Relaxed structures: RbAg2AuS2

The Ag and Au atoms of RbAg2AuS2 were arranged in different patterns on the sites that they share. All patterns used one cell of 12 atoms with 6 of these sites, and the atoms and the lattice relaxed.

RbAg2AuS2 (C2/m), C2/m order with 67% unlike pairs, relaxed in HSE06 (VASP):
{"group": "C2/m", "cell": {"a": 10.584, "b": 5.881, "c": 5.967, "beta": 90.91}, "sites": [["Ag", "4f", 0.25, 0.25, 0.5], ["Au", "2d", 0, 0.5, 0.5], ["Rb", "2a", 0, 0, 0], ["S", "4i", 0.1602, 0.5, 0.7709]]}

RbAg2AuS2 (C2/m), C2/m order with 67% unlike pairs, relaxed in PBEsol (VASP):
{"group": "C2/m", "cell": {"a": 10.219, "b": 5.737, "c": 5.617, "beta": 91.45}, "sites": [["Ag", "4f", 0.25, 0.25, 0.5], ["Au", "2d", 0, 0.5, 0.5], ["Rb", "2a", 0, 0, 0], ["S", "4i", 0.1639, 0.5, 0.794]]}

RbAg2AuS2 (C2/m), C2/m order with 67% unlike pairs, relaxed in r2SCAN (VASP):
{"group": "C2/m", "cell": {"a": 10.417, "b": 5.79, "c": 5.652, "beta": 91.73}, "sites": [["Ag", "4f", 0.25, 0.25, 0.5], ["Au", "2d", 0, 0.5, 0.5], ["Rb", "2a", 0, 0, 0], ["S", "4i", 0.1628, 0.5, 0.7926]]}

RbAg2AuS2 (C2/c), relaxed in PBEsol (VASP):
{"group": "C2/c", "cell": {"a": 9.998, "b": 5.856, "c": 11.248, "beta": 90.76}, "sites": [["Ag", "4a", 0, 0, 0], ["Ag", "4d", 0.25, 0.25, 0.5], ["Au", "4c", 0.25, 0.25, 0], ["Rb", "4e", 0, 0.4968, 0.25], ["S", "8f", 0.1682, 0.0066, 0.853]]}

RbAg2AuS2 (C2/m), C2/m order with 33% unlike pairs, relaxed in HSE06 (VASP):
{"group": "C2/m", "cell": {"a": 10.175, "b": 6.174, "c": 11.841, "beta": 90.84}, "sites": [["Ag", "2a", 0, 0, 0], ["Ag", "2c", 0, 0, 0.5], ["Ag", "4e", 0.25, 0.25, 0], ["Au", "4f", 0.25, 0.25, 0.5], ["Rb", "4i", 0.005, 0.5, 0.2571], ["S", "4i", 0.169, 0, 0.8629], ["S", "4i", 0.1769, 0, 0.3662]]}

RbAg2AuS2 (C2/m), C2/m order with 33% unlike pairs, relaxed in PBEsol (VASP):
{"group": "C2/m", "cell": {"a": 9.95, "b": 5.93, "c": 11.162, "beta": 91.25}, "sites": [["Ag", "2a", 0, 0, 0], ["Ag", "2c", 0, 0, 0.5], ["Ag", "4f", 0.25, 0.25, 0.5], ["Au", "4e", 0.25, 0.25, 0], ["Rb", "4i", 0.003, 0.5, 0.7563], ["S", "4i", 0.166, 0, 0.352], ["S", "4i", 0.172, 0, 0.8537]]}

RbAg2AuS2 (C2/m), C2/m order with 33% unlike pairs, relaxed in r2SCAN (VASP):
{"group": "C2/m", "cell": {"a": 10.038, "b": 6.066, "c": 11.208, "beta": 91.61}, "sites": [["Ag", "2a", 0, 0, 0], ["Ag", "2c", 0, 0, 0.5], ["Ag", "4f", 0.25, 0.25, 0.5], ["Au", "4e", 0.25, 0.25, 0], ["Rb", "4i", 0.0045, 0.5, 0.7574], ["S", "4i", 0.1664, 0, 0.3522], ["S", "4i", 0.1742, 0, 0.8549]]}
